Relaxed surfaces of IrAu6Zn20Ag53 (R3m)

Miller indices refer to the conventional cell with roughly a = 5.8 Å, c = 138.2 Å. A slab's termination, or an adsorbate's site, needn't be the most stable one. Unless it was free, the lattice is the bulk crystal's, which may come from another functional.

A (0001) slab (53 Ag, 6 Au, 1 Ir and 20 Zn atoms), relaxed in r2SCAN with the first 64 atoms held:
80
Lattice="5.748 0 0 -2.874 4.9779 0 0 0 58.0822" pbc="T T F"
Ag 0 3.319 11.423
Ag 1.441 0.832 11.514
Ag 4.307 0.832 11.514
Ag 2.874 3.314 11.514
Ag 0 0 13.873
Ag 2.874 0 13.91
Ag -1.437 2.489 13.91
Ag 1.437 2.489 13.91
Zn 2.874 1.659 16.22
Ag 0 1.667 16.27
Ag -1.43 4.144 16.27
Ag 1.43 4.144 16.27
Ag 1.439 0.831 18.579
Ag 4.309 0.831 18.579
Zn 0 3.319 18.58
Ag 2.874 3.316 18.579
Zn 0 0 20.89
Ag 2.874 0.001 20.894
Ag 1.437 2.489 20.894
Ag 4.311 2.489 20.894
Ag 0 1.66 23.212
Zn 2.874 1.659 23.218
Ag -1.436 4.148 23.212
Ag 1.436 4.148 23.212
Ag 1.436 0.829 25.532
Ag 4.312 0.829 25.532
Zn 0 3.319 25.539
Ag 2.874 3.319 25.532
Zn 0 0 27.85
Ag 2.874 0 27.852
Ag -1.437 2.489 27.852
Ag 1.437 2.489 27.852
Ag 0 1.659 30.173
Zn 2.874 1.659 30.174
Ag -1.437 4.148 30.173
Ag 1.437 4.148 30.173
Ag 1.438 0.83 32.494
Ag 4.31 0.83 32.494
Zn 0 3.319 32.489
Ag 2.874 3.318 32.494
Zn 0 0 34.806
Ag 2.874 0 34.815
Ag -1.437 2.489 34.815
Ag 1.437 2.489 34.815
Ag 0 1.659 37.132
Zn 2.874 1.659 37.14
Ag -1.438 4.149 37.132
Ag 1.438 4.149 37.132
Ag 1.435 0.829 39.448
Ag 4.313 0.829 39.448
Zn 0 3.319 39.444
Ag 2.874 3.321 39.448
Zn 0 0 41.804
Ag -1.43 2.493 41.757
Ag 1.43 2.493 41.757
Ag 0 4.97 41.757
Ag 0 1.653 44.113
Ag -1.443 4.152 44.113
Ag 1.443 4.152 44.113
Ag 2.874 1.659 44.162
Ag 1.429 0.825 46.531
Ag 4.319 0.825 46.531
Ag 0 3.319 46.521
Ag 2.874 3.328 46.531
Au -1.436 2.489 7.185
Au 1.436 2.489 7.185
Au 0 4.977 7.185
Ir 0 0 7.421
Zn 0 1.633 9.32
Zn 2.874 1.659 9.306
Zn -1.46 4.161 9.32
Zn 1.46 4.161 9.32
Zn 0 0 48.696
Zn 2.874 0.028 48.694
Zn 1.461 2.475 48.694
Zn 4.287 2.475 48.694
Au 0 1.663 50.814
Au -1.434 4.147 50.814
Au 1.434 4.147 50.814
Ag 2.874 1.659 50.987

A (0001) slab (53 Ag, 6 Au, 1 Ir and 20 Zn atoms), relaxed in r2SCAN with the first 64 atoms held:
80
Lattice="5.748 0 0 -2.874 4.9779 0 0 0 58.1841" pbc="T T F"
Ag 1.437 0.829 11.874
Ag 4.311 0.829 11.874
Zn 0 3.319 11.869
Ag 2.874 3.319 11.874
Zn 0 0 14.198
Ag 2.874 0.001 14.191
Ag 1.438 2.489 14.191
Ag 4.31 2.489 14.191
Ag 0 1.66 16.511
Zn 2.874 1.659 16.518
Ag -1.436 4.148 16.511
Ag 1.436 4.148 16.511
Ag 1.437 0.829 18.832
Ag 4.311 0.829 18.832
Zn 0 3.319 18.829
Ag 2.874 3.319 18.832
Zn 0 0 21.154
Ag 2.874 0 21.152
Ag -1.437 2.489 21.152
Ag 1.437 2.489 21.152
Ag 0 1.659 23.473
Zn 2.874 1.659 23.469
Ag -1.438 4.149 23.473
Ag 1.438 4.149 23.473
Ag 1.437 0.83 25.794
Ag 4.311 0.83 25.794
Zn 0 3.319 25.786
Ag 2.874 3.319 25.794
Zn 0 0 28.12
Ag -1.436 2.489 28.111
Ag 1.436 2.489 28.111
Ag 0 4.977 28.111
Ag 0 1.661 30.428
Zn 2.874 1.659 30.423
Ag -1.435 4.147 30.428
Ag 1.435 4.147 30.428
Ag 1.444 0.834 32.736
Ag 4.304 0.834 32.736
Ag 2.874 3.311 32.736
Zn 0 3.319 32.784
Ag 0 0 35.141
Ag -1.431 2.492 35.092
Ag 1.431 2.492 35.092
Ag 0 4.971 35.092
Ag 0 1.669 37.51
Ag 2.874 1.659 37.5
Ag -1.429 4.143 37.51
Ag 1.429 4.143 37.51
Zn 1.435 0.828 39.679
Zn 4.313 0.828 39.679
Zn 0 3.319 39.727
Zn 2.874 3.321 39.679
Au 2.874 0.018 41.838
Au 1.453 2.48 41.838
Au 4.295 2.48 41.838
Ag 0 0 41.862
Au 0 1.663 44.274
Au -1.434 4.146 44.274
Au 1.434 4.146 44.274
Ir 2.874 1.659 44.364
Zn 1.483 0.856 46.37
Zn 4.265 0.856 46.37
Zn 0 3.319 46.421
Zn 2.874 3.265 46.37
Ag 2.874 0.014 7.225
Ag 1.45 2.482 7.225
Ag 4.298 2.482 7.225
Zn 0 0 7.255
Ag 0 1.665 9.558
Zn 2.874 1.659 9.554
Ag -1.432 4.145 9.558
Ag 1.432 4.145 9.558
Ag 0 0 48.482
Ag 2.874 0.001 48.574
Ag 1.438 2.488 48.574
Ag 4.31 2.488 48.574
Ag 0 1.654 50.942
Ag -1.442 4.151 50.942
Ag 1.442 4.151 50.942
Ag 2.874 1.659 50.954
